Relaxed point defects in CuSiAlTe4 (I-4)

Each is one defect in a periodic cell, named by the atoms that it adds and removes. Nearby atoms may have rearranged, and its site needn't be the most stable one. Unless it was free, the lattice is the bulk crystal's, which may come from another functional.

One Te vacancy (Al8Cu8Si8Te31, charge +2), relaxed in r2SCAN:
55
Lattice="-11.8273 0 0 0 -11.8273 0 -5.9137 -5.9137 11.6493" pbc="T T T"
Si -8.85 -2.982 0.001
Si -2.992 -3.027 0.011
Si -2.949 -8.89 0.064
Cu -5.815 -0.105 0.09
Te -7.513 -7.292 1.547
Te -1.583 -7.283 1.461
Te -10.178 -4.547 1.511
Te -4.38 -4.549 1.506
Te -1.643 -1.495 1.53
Te -7.572 -1.379 1.502
Te -4.254 -10.478 1.561
Al -5.863 -8.909 2.91
Al -11.777 -2.991 2.911
Al -5.998 -2.98 2.897
Al -12.722 -8.307 3.776
Te -13.368 -10.733 4.249
Te -10.244 -13.183 4.311
Te -4.425 -13.239 4.316
Te -7.491 -10.425 4.294
Te -4.375 -7.211 4.284
Te -10.389 -7.317 4.378
Te -7.503 -4.603 4.352
Te -13.323 -4.54 4.381
Cu -14.579 -8.828 5.58
Cu -8.835 -14.758 5.826
Si -5.915 -11.786 5.773
Cu -8.909 -8.88 5.836
Cu -2.972 -2.953 5.819
Si -11.773 -11.903 5.877
Si -5.933 -5.928 5.856
Si -11.742 -5.812 5.916
Te -4.496 -10.161 7.161
Te -7.202 -13.351 7.323
Te -10.476 -10.299 7.347
Te -7.286 -7.497 7.332
Te -13.124 -7.442 7.318
Te -4.59 -4.338 7.325
Te -13.186 -13.422 7.351
Te -10.411 -4.276 7.414
Al -14.759 -11.724 8.597
Al -8.854 -11.856 8.734
Al -14.818 -5.913 8.664
Al -8.801 -5.886 8.77
Te -16.264 -13.378 10.079
Te -13.219 -10.215 10.123
Te -16.281 -7.56 10.097
Te -10.375 -7.516 10.137
Te -13.168 -16.303 10.21
Te -7.251 -16.105 10.207
Te -10.385 -13.455 10.17
Te -7.323 -10.257 10.162
Si -14.296 -14.389 11.224
Cu -6.284 -6.33 11.301
Cu -17.654 -11.804 11.616
Cu -11.853 -11.849 11.595

One Te vacancy (Al8Cu8Si8Te31, charge -2), relaxed in r2SCAN:
55
Lattice="-11.8273 0 0 0 -11.8273 0 -5.9137 -5.9137 11.6493" pbc="T T T"
Cu -0.049 -5.954 0.029
Cu -5.959 -5.927 0.015
Si -8.882 -2.958 0.033
Si -2.986 -2.961 0.003
Si -2.951 -8.814 0.062
Si -9.081 -9.196 0.257
Te -4.34 -10.406 1.493
Te -7.555 -7.368 1.471
Te -10.244 -4.512 1.526
Te -4.356 -4.502 1.497
Te -7.537 -1.345 1.479
Te -1.551 -7.398 1.597
Te -1.663 -1.422 1.569
Al -11.387 -9.162 2.499
Al -5.912 -8.793 2.882
Al -5.943 -2.918 2.902
Al -11.81 -2.949 2.95
Te -10.278 -13.127 4.315
Te -13.275 -10.426 4.252
Te -7.447 -10.39 4.331
Te -10.36 -7.315 4.264
Te -4.335 -7.247 4.335
Te -7.461 -4.542 4.315
Te -4.387 -13.176 4.354
Te -13.347 -4.516 4.378
Cu -14.709 -8.881 5.744
Cu -8.848 -14.74 5.783
Si -11.875 -11.793 5.804
Si -5.92 -11.782 5.829
Cu -8.91 -8.81 5.795
Si -11.75 -5.903 5.846
Si -5.903 -5.902 5.827
Cu -14.781 -14.762 5.859
Te -7.264 -13.35 7.322
Te -10.473 -10.268 7.312
Te -4.489 -10.281 7.302
Te -13.158 -7.47 7.317
Te -7.271 -7.463 7.323
Te -4.554 -4.364 7.35
Te -13.168 -13.369 7.36
Te -10.392 -4.274 7.357
Al -8.887 -11.815 8.731
Al -14.698 -5.89 8.73
Al -8.833 -5.867 8.727
Al -14.819 -11.878 8.801
Te -13.224 -16.096 10.063
Te -10.395 -7.464 10.147
Te -7.303 -16.092 10.184
Te -10.413 -13.396 10.174
Te -13.26 -10.214 10.161
Te -7.334 -10.248 10.188
Te -16.291 -7.468 10.173
Te -16.291 -13.443 10.259
Cu -6.231 -6.181 11.429
Cu -11.853 -17.682 11.577

One Te vacancy (Al8Cu8Si8Te31, charge +1, atomic moments summing to 0.6 μB), loosely relaxed in r2SCAN:
55
Lattice="-11.8273 0 0 0 -11.8273 0 -5.9137 -5.9137 11.6493" pbc="T T T"
Si -8.861 -2.973 0.004
Si -2.918 -8.911 0.091
Cu -5.801 -0.09 0.1
Te -4.489 -4.617 1.38
Te -1.558 -7.287 1.47
Te -10.177 -4.539 1.525
Te -1.669 -1.531 1.529
Te -7.563 -1.387 1.508
Te -4.255 -10.468 1.587
Te -7.647 -7.365 1.692
Al -5.876 -8.866 2.9
Al -11.78 -2.992 2.919
Al -6.003 -3.025 2.866
Al -12.759 -8.272 3.826
Te -13.364 -10.73 4.247
Te -4.429 -13.274 4.293
Te -10.249 -13.177 4.316
Te -7.478 -10.43 4.283
Te -4.36 -7.201 4.291
Te -10.395 -7.331 4.392
Te -7.502 -4.591 4.38
Te -13.315 -4.544 4.396
Cu -14.587 -8.823 5.585
Cu -8.838 -14.749 5.838
Si -5.915 -11.804 5.751
Cu -8.901 -8.899 5.839
Cu -2.978 -2.962 5.829
Si -11.785 -11.905 5.886
Si -5.917 -5.919 5.865
Si -11.738 -5.821 5.935
Te -4.503 -10.165 7.124
Te -7.191 -13.362 7.319
Te -7.293 -7.484 7.329
Te -13.146 -7.426 7.33
Te -4.581 -4.341 7.349
Te -13.211 -13.408 7.367
Te -10.474 -10.308 7.36
Te -10.408 -4.269 7.414
Al -14.855 -11.745 8.615
Al -8.828 -11.858 8.729
Al -14.777 -5.854 8.745
Al -8.809 -5.879 8.78
Te -16.196 -13.395 10.135
Te -13.258 -10.204 10.09
Te -16.285 -7.581 10.076
Te -10.384 -7.512 10.141
Te -7.232 -16.126 10.224
Te -10.33 -13.5 10.157
Te -7.315 -10.273 10.175
Te -13.248 -16.303 10.33
Si -13.757 -13.845 10.868
Cu -6.289 -6.375 11.305
Cu -12.102 -12.072 11.492
Cu -17.62 -11.813 11.612
Si -8.938 -8.977 11.644

One Te vacancy (Al8Cu8Si8Te31, charge -1, atomic moments summing to 0.5 μB), relaxed in r2SCAN:
55
Lattice="-11.8273 0 0 0 -11.8273 0 -5.9137 -5.9137 11.6493" pbc="T T T"
Si -2.947 -8.854 0.036
Si -8.866 -2.965 0.03
Si -2.999 -2.964 0.001
Si -9.195 -9.041 0.345
Te -4.326 -10.414 1.502
Te -1.507 -7.408 1.541
Te -7.541 -7.341 1.491
Te -10.236 -4.514 1.513
Te -4.345 -4.521 1.497
Te -7.528 -1.375 1.502
Te -1.655 -1.426 1.548
Al -11.415 -9.036 2.587
Al -5.909 -8.813 2.891
Al -11.806 -2.954 2.931
Al -5.924 -2.939 2.915
Te -13.216 -10.393 4.231
Te -4.367 -13.177 4.341
Te -10.263 -13.149 4.309
Te -7.442 -10.416 4.322
Te -10.271 -7.265 4.293
Te -4.337 -7.249 4.33
Te -13.358 -4.53 4.347
Te -7.452 -4.524 4.353
Cu -14.696 -8.875 5.74
Cu -14.773 -14.769 5.841
Cu -8.878 -14.751 5.823
Si -11.837 -11.804 5.796
Si -5.911 -11.803 5.819
Cu -8.873 -8.832 5.807
Si -11.796 -5.919 5.819
Si -5.892 -5.901 5.832
Te -13.165 -13.366 7.337
Te -7.262 -13.357 7.325
Te -10.465 -10.264 7.305
Te -4.486 -10.276 7.275
Te -13.168 -7.455 7.323
Te -7.253 -7.464 7.331
Te -4.542 -4.357 7.343
Te -10.465 -4.334 7.341
Al -8.882 -11.817 8.729
Al -8.859 -5.901 8.72
Al -14.8 -11.858 8.775
Al -14.718 -5.867 8.762
Te -16.281 -7.516 10.138
Te -7.31 -16.116 10.15
Te -16.311 -13.413 10.231
Te -10.406 -13.419 10.166
Te -13.245 -10.221 10.159
Te -7.344 -10.223 10.168
Te -10.424 -7.47 10.156
Te -13.35 -16.074 10.255
Cu -6.253 -6.241 11.353
Cu -11.863 -17.693 11.613
Cu -11.858 -11.846 11.647
Cu -5.952 -11.829 11.648

One Cu vacancy (Al8Cu7Si8Te32, charge -1), relaxed in r2SCAN:
55
Lattice="-11.8273 0 0 0 -11.8273 0 -5.9137 -5.9137 11.6493" pbc="T T T"
Si -8.865 -8.866 0.045
Si -2.961 -2.97 0.04
Te -1.598 -1.42 1.448
Te -10.223 -10.414 1.465
Te -4.305 -10.415 1.492
Te -7.489 -7.294 1.501
Te -1.607 -7.324 1.485
Te -10.214 -4.51 1.493
Te -4.33 -4.546 1.503
Te -7.51 -1.419 1.485
Al -11.782 -8.867 2.864
Al -5.92 -8.882 2.901
Al -11.87 -2.964 2.861
Al -5.901 -2.956 2.895
Te -10.307 -13.204 4.306
Te -4.362 -13.175 4.322
Te -7.471 -10.475 4.322
Te -13.349 -10.436 4.313
Te -10.286 -7.259 4.33
Te -4.382 -7.283 4.339
Te -13.373 -4.56 4.33
Te -7.445 -4.534 4.339
Cu -8.877 -14.772 5.815
Si -11.828 -11.828 5.808
Si -5.914 -11.825 5.829
Cu -14.78 -8.874 5.82
Cu -8.863 -8.861 5.81
Si -11.83 -5.913 5.832
Si -5.916 -5.914 5.842
Cu -2.961 -2.958 5.811
Te -13.185 -13.376 7.315
Te -7.251 -13.403 7.332
Te -10.453 -10.293 7.307
Te -4.57 -10.263 7.332
Te -13.17 -7.475 7.331
Te -7.281 -7.456 7.342
Te -10.474 -4.359 7.322
Te -4.535 -4.38 7.333
Al -14.786 -11.821 8.731
Al -8.862 -11.85 8.731
Al -14.782 -5.955 8.769
Al -8.869 -5.881 8.767
Te -13.228 -10.239 10.148
Te -7.331 -16.159 10.19
Te -13.246 -16.131 10.161
Te -16.309 -13.417 10.166
Te -10.434 -13.405 10.154
Te -7.343 -10.232 10.155
Te -16.325 -7.481 10.205
Te -10.408 -7.518 10.162
Si -8.867 -14.789 11.61
Cu -11.832 -11.822 11.637
Cu -5.914 -11.824 11.64
Si -14.791 -8.866 11.612
Cu -11.824 -5.912 11.635

One Al vacancy (Al7Cu8Si8Te32, charge -3), relaxed in r2SCAN:
55
Lattice="-11.8273 0 0 0 -11.8273 0 -5.9137 -5.9137 11.6493" pbc="T T T"
Cu -11.746 -11.756 0.028
Cu -0.091 -5.978 0.039
Si -8.897 -2.954 0.021
Si -2.942 -2.961 0.019
Si -8.912 -8.981 0.053
Si -2.922 -8.769 0.059
Te -4.321 -10.41 1.471
Te -7.503 -7.348 1.458
Te -10.251 -4.533 1.504
Te -4.289 -4.533 1.523
Te -7.535 -1.39 1.513
Te -1.568 -1.392 1.489
Te -10.299 -10.278 1.569
Te -1.527 -7.47 1.57
Al -5.912 -8.874 2.881
Al -11.826 -2.959 2.933
Al -5.916 -2.962 2.9
Te -13.234 -10.396 4.243
Te -4.37 -13.173 4.32
Te -7.487 -10.427 4.323
Te -10.428 -7.31 4.265
Te -4.354 -7.298 4.331
Te -7.474 -4.56 4.318
Te -10.314 -13.183 4.361
Te -13.346 -4.532 4.379
Cu -14.784 -14.76 5.831
Si -11.949 -11.783 5.771
Si -5.923 -11.799 5.807
Cu -14.714 -8.946 5.764
Cu -8.935 -8.777 5.769
Si -11.722 -5.94 5.794
Si -5.92 -5.935 5.811
Cu -8.877 -2.958 5.82
Te -7.259 -13.368 7.318
Te -10.477 -10.29 7.281
Te -4.537 -10.274 7.31
Te -13.172 -7.454 7.308
Te -7.289 -7.47 7.327
Te -4.562 -4.38 7.313
Te -13.179 -13.389 7.362
Te -10.459 -4.34 7.36
Al -14.79 -11.85 8.741
Al -8.908 -11.823 8.708
Al -14.764 -5.936 8.719
Al -8.86 -5.887 8.745
Te -13.243 -16.149 10.118
Te -10.424 -13.42 10.129
Te -7.347 -16.132 10.176
Te -16.298 -13.413 10.187
Te -7.342 -10.259 10.158
Te -13.257 -10.218 10.168
Te -16.337 -7.494 10.16
Te -10.404 -7.511 10.164
Cu -11.812 -11.827 11.635
Cu -11.846 -5.906 11.63

One Al vacancy (Al7Cu8Si8Te32, charge -2, atomic moments summing to 0.6 μB), relaxed in r2SCAN:
55
Lattice="-11.8273 0 0 0 -11.8273 0 -5.9137 -5.9137 11.6493" pbc="T T T"
Cu -11.74 -11.762 0.015
Si -8.893 -8.948 0.038
Si -2.935 -8.801 0.049
Cu -0.087 -5.988 0.035
Si -8.896 -2.972 0.025
Si -2.942 -2.95 0.024
Te -4.316 -10.428 1.486
Te -10.26 -10.295 1.533
Te -1.565 -7.457 1.549
Te -7.507 -7.325 1.472
Te -10.262 -4.544 1.51
Te -4.287 -4.528 1.514
Te -7.542 -1.394 1.504
Te -1.563 -1.38 1.495
Al -5.91 -8.868 2.871
Al -11.824 -2.954 2.925
Al -5.919 -2.964 2.881
Te -10.311 -13.157 4.345
Te -4.36 -13.18 4.32
Te -7.476 -10.437 4.31
Te -13.084 -10.146 4.269
Te -10.587 -7.548 4.298
Te -4.368 -7.275 4.323
Te -7.487 -4.557 4.321
Te -13.345 -4.552 4.361
Cu -8.873 -14.762 5.808
Si -5.92 -11.805 5.801
Si -11.894 -11.747 5.792
Cu -14.723 -8.908 5.783
Cu -8.934 -8.811 5.782
Si -11.78 -5.967 5.824
Si -5.925 -5.927 5.816
Cu -2.959 -2.956 5.823
Te -13.189 -13.359 7.312
Te -7.252 -13.372 7.321
Te -10.452 -10.288 7.335
Te -4.523 -10.272 7.285
Te -7.299 -7.484 7.309
Te -10.439 -4.375 7.313
Te -4.573 -4.372 7.321
Te -13.199 -7.452 7.361
Al -14.789 -11.838 8.743
Al -8.887 -11.848 8.74
Al -8.856 -5.906 8.75
Al -14.789 -5.911 8.758
Te -13.233 -16.123 10.11
Te -10.431 -13.444 10.12
Te -7.342 -16.136 10.165
Te -16.303 -13.411 10.172
Te -7.34 -10.256 10.168
Te -13.245 -10.22 10.171
Te -16.342 -7.513 10.166
Te -10.413 -7.509 10.172
Cu -11.853 -17.725 11.628
Cu -11.805 -11.839 11.63

One Si vacancy (Al8Cu8Si7Te32, charge -4), relaxed in r2SCAN:
55
Lattice="-11.8273 0 0 0 -11.8273 0 -5.9137 -5.9137 11.6493" pbc="T T T"
Cu -11.834 -11.825 0.037
Si -8.917 -8.896 0.031
Cu -0.003 -5.91 0.002
Si -2.926 -2.936 0.033
Te -4.283 -10.428 1.48
Te -7.478 -7.35 1.489
Te -1.606 -7.298 1.47
Te -10.199 -4.554 1.476
Te -4.352 -4.499 1.494
Te -7.516 -1.412 1.473
Te -10.26 -10.413 1.577
Te -1.558 -1.44 1.57
Al -5.883 -8.912 2.917
Al -5.934 -2.931 2.924
Al -11.991 -8.92 3.009
Al -11.664 -2.942 3
Te -4.369 -13.18 4.324
Te -7.463 -10.459 4.323
Te -10.309 -7.256 4.302
Te -13.356 -4.562 4.313
Te -10.381 -13.153 4.388
Te -13.274 -10.513 4.426
Te -4.358 -7.325 4.37
Te -7.468 -4.505 4.37
Cu -8.914 -14.705 5.77
Si -5.923 -11.828 5.836
Cu -14.75 -8.954 5.778
Cu -8.909 -8.857 5.845
Si -11.835 -5.92 5.823
Si -5.908 -5.914 5.811
Cu -14.739 -14.768 5.852
Te -10.462 -10.298 7.243
Te -7.273 -13.364 7.341
Te -13.191 -13.326 7.262
Te -4.571 -10.3 7.341
Te -13.162 -7.5 7.338
Te -7.276 -7.456 7.302
Te -4.532 -4.37 7.288
Te -10.493 -4.341 7.323
Al -14.785 -12.013 8.639
Al -8.888 -11.632 8.621
Al -14.746 -5.91 8.702
Al -8.906 -5.922 8.702
Te -10.379 -13.357 10.066
Te -13.296 -10.283 10.085
Te -7.36 -16.171 10.159
Te -13.253 -16.134 10.175
Te -16.382 -13.448 10.195
Te -7.296 -10.207 10.2
Te -16.301 -7.469 10.164
Te -10.41 -7.506 10.173
Cu -11.824 -17.729 11.643
Si -8.895 -14.732 11.62
Cu -11.832 -11.83 11.588
Si -14.772 -8.912 11.632

One Si vacancy (Al8Cu8Si7Te32, charge -2, atomic moments summing to 1.3 μB), relaxed in r2SCAN:
55
Lattice="-11.8273 0 0 0 -11.8273 0 -5.9137 -5.9137 11.6493" pbc="T T T"
Cu -11.832 -11.825 0.022
Cu -5.922 -11.825 0.014
Si -8.908 -8.876 0.026
Si -2.936 -2.951 0.021
Te -4.277 -10.432 1.495
Te -7.495 -7.329 1.492
Te -1.607 -7.302 1.455
Te -10.223 -4.541 1.461
Te -4.339 -4.502 1.497
Te -7.542 -1.413 1.497
Te -1.565 -1.429 1.544
Te -10.27 -10.401 1.552
Al -5.897 -8.898 2.901
Al -5.918 -2.936 2.922
Al -11.952 -8.883 2.985
Al -11.715 -2.952 2.978
Te -4.353 -13.171 4.33
Te -7.465 -10.467 4.321
Te -4.361 -7.31 4.345
Te -10.292 -7.24 4.301
Te -13.364 -4.558 4.32
Te -7.462 -4.535 4.34
Te -10.408 -13.21 4.489
Te -13.155 -10.464 4.562
Si -5.917 -11.828 5.834
Cu -14.744 -8.909 5.773
Cu -8.898 -8.865 5.83
Si -11.83 -5.916 5.824
Si -5.911 -5.921 5.804
Cu -8.894 -2.942 5.78
Cu -14.755 -14.775 5.857
Te -10.538 -10.211 7.242
Te -13.132 -13.442 7.289
Te -7.287 -13.361 7.332
Te -4.542 -10.299 7.324
Te -13.188 -7.454 7.346
Te -7.263 -7.484 7.304
Te -10.462 -4.375 7.331
Te -4.561 -4.359 7.297
Al -14.729 -11.952 8.622
Al -8.948 -11.703 8.6
Al -14.775 -5.888 8.729
Al -8.882 -5.946 8.72
Te -10.406 -13.389 10.087
Te -13.267 -10.258 10.105
Te -7.347 -10.222 10.137
Te -7.344 -16.167 10.15
Te -13.246 -16.129 10.186
Te -16.334 -13.415 10.158
Te -16.327 -7.483 10.151
Te -10.425 -7.513 10.176
Si -8.889 -14.754 11.617
Cu -11.83 -11.827 11.599
Cu -5.93 -11.813 11.611
Si -14.787 -8.897 11.626

One Si vacancy (Al8Cu8Si7Te32, charge -3, atomic moments summing to 0.6 μB), relaxed in r2SCAN:
55
Lattice="-11.8273 0 0 0 -11.8273 0 -5.9137 -5.9137 11.6493" pbc="T T T"
Cu -11.834 -11.824 0.027
Si -8.924 -8.888 0.031
Si -2.94 -2.945 0.027
Te -4.276 -10.428 1.481
Te -7.487 -7.342 1.488
Te -1.619 -7.305 1.479
Te -10.233 -4.536 1.471
Te -4.344 -4.511 1.494
Te -7.516 -1.41 1.483
Te -10.264 -10.416 1.568
Te -1.559 -1.441 1.553
Al -5.882 -8.897 2.905
Al -5.917 -2.934 2.922
Al -11.96 -8.899 2.999
Al -11.681 -2.924 3.017
Te -4.35 -13.18 4.335
Te -7.451 -10.464 4.308
Te -10.296 -7.239 4.303
Te -13.357 -4.547 4.321
Te -10.299 -13.164 4.378
Te -4.348 -7.314 4.355
Te -7.451 -4.524 4.356
Te -13.153 -10.485 4.556
Cu -8.892 -14.745 5.773
Si -5.911 -11.823 5.831
Cu -14.752 -8.939 5.774
Cu -8.887 -8.869 5.821
Si -11.831 -5.905 5.823
Si -5.905 -5.927 5.809
Cu -14.734 -14.766 5.873
Te -10.506 -10.236 7.216
Te -7.28 -13.363 7.326
Te -13.176 -13.329 7.289
Te -4.565 -10.298 7.34
Te -13.184 -7.465 7.335
Te -7.27 -7.476 7.306
Te -4.549 -4.369 7.29
Te -10.485 -4.345 7.326
Al -14.787 -12.005 8.648
Al -8.934 -11.698 8.598
Al -14.768 -5.895 8.723
Al -8.904 -5.932 8.697
Te -7.361 -16.177 10.149
Te -10.421 -13.386 10.068
Te -13.309 -10.279 10.096
Te -13.258 -16.139 10.193
Te -16.388 -13.443 10.193
Te -7.347 -10.231 10.162
Te -16.313 -7.48 10.165
Te -10.423 -7.522 10.154
Si -8.893 -14.739 11.611
Cu -11.839 -11.825 11.588
Cu -5.942 -11.818 11.642
Si -14.779 -8.904 11.641
Cu -11.823 -5.915 11.646

One Si vacancy (Al8Cu8Si7Te32, charge -1, atomic moments summing to 1.9 μB), relaxed in r2SCAN:
55
Lattice="-11.8273 0 0 0 -11.8273 0 -5.9137 -5.9137 11.6493" pbc="T T T"
Cu -11.83 -11.833 0.015
Si -8.902 -8.882 0.026
Cu -0.001 -5.908 0.003
Si -2.945 -2.956 0.02
Te -10.258 -10.424 1.544
Te -4.279 -10.44 1.495
Te -7.489 -7.334 1.489
Te -1.598 -7.323 1.487
Te -10.213 -4.518 1.492
Te -4.333 -4.513 1.5
Te -7.541 -1.399 1.497
Te -1.577 -1.425 1.528
Al -5.89 -8.893 2.901
Al -5.931 -2.95 2.906
Al -11.931 -8.919 2.979
Al -11.721 -2.914 2.974
Te -4.38 -13.186 4.326
Te -7.456 -10.459 4.326
Te -10.305 -7.286 4.32
Te -4.351 -7.29 4.34
Te -13.357 -4.522 4.324
Te -7.476 -4.541 4.339
Te -10.324 -13.129 4.412
Te -13.339 -10.53 4.421
Cu -8.907 -14.75 5.77
Si -5.919 -11.828 5.839
Cu -14.748 -8.915 5.768
Si -11.835 -5.913 5.814
Si -5.912 -5.911 5.812
Cu -14.748 -14.74 5.864
Cu -8.893 -8.895 5.854
Te -7.286 -13.368 7.333
Te -13.143 -13.335 7.251
Te -10.487 -10.284 7.26
Te -4.554 -10.289 7.331
Te -13.182 -7.47 7.329
Te -7.271 -7.471 7.312
Te -10.484 -4.359 7.319
Te -4.546 -4.353 7.301
Al -14.757 -11.919 8.669
Al -8.901 -11.73 8.672
Al -14.773 -5.906 8.724
Al -8.894 -5.923 8.72
Te -10.398 -13.402 10.112
Te -13.257 -10.253 10.12
Te -16.327 -7.493 10.149
Te -7.336 -16.167 10.15
Te -13.246 -16.129 10.165
Te -16.342 -13.416 10.175
Te -7.318 -10.222 10.176
Te -10.429 -7.529 10.154
Si -8.874 -14.767 11.628
Cu -11.827 -11.833 11.605
Si -14.784 -8.889 11.633
Cu -11.835 -5.917 11.641

One interstitial Te atom (Al8Cu8Si8Te33, charge -2), relaxed in r2SCAN:
57
Lattice="-11.8273 0 0 0 -11.8273 0 -5.9137 -5.9137 11.6493" pbc="T T T"
Cu -5.894 -11.716 0.007
Si -2.893 -8.808 0.007
Si -8.824 -2.863 0.033
Cu -11.78 -5.8 0.083
Si -2.968 -2.978 0.165
Te -4.252 -10.342 1.516
Te -1.477 -7.33 1.518
Te -4.393 -4.548 1.545
Te -7.502 -1.277 1.535
Te -7.118 -6.934 1.596
Te -10.127 -4.441 1.571
Te -1.595 -1.433 1.582
Te -9.025 -9.136 1.722
Te -11.076 -11.28 1.772
Al -11.757 -9.027 2.866
Al -5.749 -8.659 2.931
Al -5.913 -2.884 2.938
Al -11.745 -2.89 2.993
Te -4.299 -13.128 4.322
Te -7.296 -10.363 4.326
Te -10.305 -7.264 4.341
Te -13.283 -4.507 4.381
Te -13.391 -10.36 4.524
Te -4.206 -7.198 4.494
Te -7.432 -4.424 4.454
Te -10.2 -13.237 4.566
Cu -14.701 -14.704 5.816
Cu -8.789 -8.809 5.803
Si -11.774 -11.752 5.898
Si -5.811 -11.749 5.861
Si -11.763 -5.893 5.887
Si -5.838 -5.827 5.871
Cu -8.766 -14.751 6.035
Cu -14.723 -8.786 6.014
Te -7.209 -7.415 7.344
Te -4.439 -4.291 7.327
Te -13.12 -13.307 7.379
Te -7.129 -13.3 7.376
Te -10.352 -10.212 7.361
Te -4.543 -10.188 7.395
Te -13.05 -7.439 7.421
Te -10.398 -4.363 7.402
Al -14.684 -11.695 8.736
Al -8.742 -11.762 8.752
Al -14.653 -5.852 8.75
Al -8.834 -5.929 8.79
Te -13.106 -16.032 10.029
Te -7.344 -16.002 10.02
Te -10.318 -13.361 10.101
Te -16.253 -13.13 10.127
Te -13.163 -10.059 10.129
Te -16.256 -7.497 10.057
Te -7.307 -10.15 10.258
Te -10.349 -7.465 10.275
Cu -17.019 -17.04 10.907
Si -15.448 -15.432 10.913
Cu -11.703 -11.704 11.423

One interstitial Te atom (Al8Cu8Si8Te33, charge -1, atomic moments summing to 0.6 μB), loosely relaxed in r2SCAN:
57
Lattice="-11.8273 0 0 0 -11.8273 0 -5.9137 -5.9137 11.6493" pbc="T T T"
Cu -5.896 -11.729 0.015
Si -2.898 -8.804 0.016
Si -8.818 -2.87 0.043
Cu -11.774 -5.82 0.071
Si -2.958 -2.957 0.13
Te -4.253 -10.345 1.514
Te -1.477 -7.332 1.526
Te -1.566 -1.416 1.521
Te -7.487 -1.295 1.545
Te -7.026 -6.868 1.61
Te -10.125 -4.462 1.562
Te -4.342 -4.524 1.551
Te -10.937 -11.214 1.762
Te -8.93 -8.993 1.768
Al -11.751 -8.99 2.904
Al -5.721 -8.654 2.946
Al -11.786 -2.921 2.955
Al -5.9 -2.897 2.954
Te -4.293 -13.14 4.337
Te -7.278 -10.354 4.338
Te -10.303 -7.239 4.36
Te -13.319 -4.51 4.383
Te -10.254 -13.218 4.508
Te -13.393 -10.379 4.5
Te -4.205 -7.19 4.523
Te -7.435 -4.435 4.458
Cu -14.711 -14.71 5.843
Cu -8.791 -8.809 5.804
Si -11.801 -11.756 5.907
Si -5.801 -11.751 5.863
Si -11.784 -5.875 5.887
Si -5.857 -5.837 5.891
Cu -8.802 -14.736 5.986
Cu -14.726 -8.813 6.006
Te -7.163 -13.297 7.332
Te -10.367 -10.213 7.343
Te -13.117 -13.333 7.395
Te -4.524 -10.216 7.415
Te -13.032 -7.475 7.399
Te -7.218 -7.429 7.358
Te -10.432 -4.327 7.397
Te -4.451 -4.309 7.361
Al -8.758 -11.763 8.736
Al -14.65 -5.914 8.697
Al -14.691 -11.747 8.769
Al -8.861 -5.927 8.765
Te -7.375 -16.009 10.018
Te -13.173 -16.079 10.057
Te -10.322 -13.37 10.1
Te -16.348 -13.204 10.081
Te -13.177 -10.077 10.127
Te -16.257 -7.501 10.066
Te -7.314 -10.169 10.245
Te -10.371 -7.464 10.253
Cu -17.024 -17.019 10.898
Si -15.428 -15.393 11.036
Cu -11.633 -11.646 11.41

One interstitial Cu atom (Al8Cu9Si8Te32, charge +1), relaxed in r2SCAN:
57
Lattice="-11.8273 0 0 0 -11.8273 0 -5.9137 -5.9137 11.6493" pbc="T T T"
Te -1.468 -7.346 1.371
Te -4.418 -4.46 1.378
Te -7.502 -1.365 1.442
Te -10.205 -10.447 1.462
Te -4.283 -10.416 1.467
Te -7.529 -7.31 1.451
Te -10.186 -4.505 1.457
Te -1.6 -1.394 1.464
Al -5.939 -8.891 2.826
Al -11.781 -2.927 2.825
Al -11.781 -8.906 2.902
Cu -2.935 -5.912 2.866
Al -5.933 -2.895 2.9
Te -10.263 -13.175 4.289
Te -4.361 -13.143 4.294
Te -13.362 -10.473 4.292
Te -7.462 -10.458 4.291
Te -10.275 -7.246 4.279
Te -7.443 -4.542 4.278
Te -4.387 -7.372 4.369
Te -13.331 -4.437 4.369
Cu -2.977 -14.702 5.822
Si -11.804 -11.82 5.793
Si -5.92 -11.811 5.8
Cu -14.735 -8.924 5.832
Cu -8.857 -8.843 5.765
Si -11.812 -5.939 5.814
Si -5.907 -5.867 5.806
Cu -8.858 -2.95 5.775
Te -13.144 -13.367 7.308
Te -7.257 -13.385 7.292
Te -4.562 -10.275 7.306
Te -10.453 -10.249 7.269
Te -13.166 -7.481 7.309
Te -7.244 -7.457 7.28
Te -10.461 -4.359 7.276
Te -4.535 -4.334 7.289
Al -14.769 -11.823 8.686
Al -8.859 -11.813 8.673
Al -14.768 -5.904 8.698
Al -8.856 -5.911 8.685
Te -13.224 -16.124 10.108
Te -7.327 -16.131 10.114
Te -16.309 -13.427 10.086
Te -10.418 -13.399 10.094
Te -13.246 -10.199 10.092
Te -7.307 -10.212 10.096
Te -16.328 -7.489 10.109
Te -10.4 -7.499 10.114
Cu -11.889 -11.851 11.545
Cu -17.659 -11.767 11.534
Si -14.785 -14.791 11.605
Si -8.893 -14.775 11.584
Si -8.834 -8.851 11.588
Si -14.773 -8.84 11.603
Cu -11.803 -5.888 11.59
Cu -5.913 -5.903 11.599
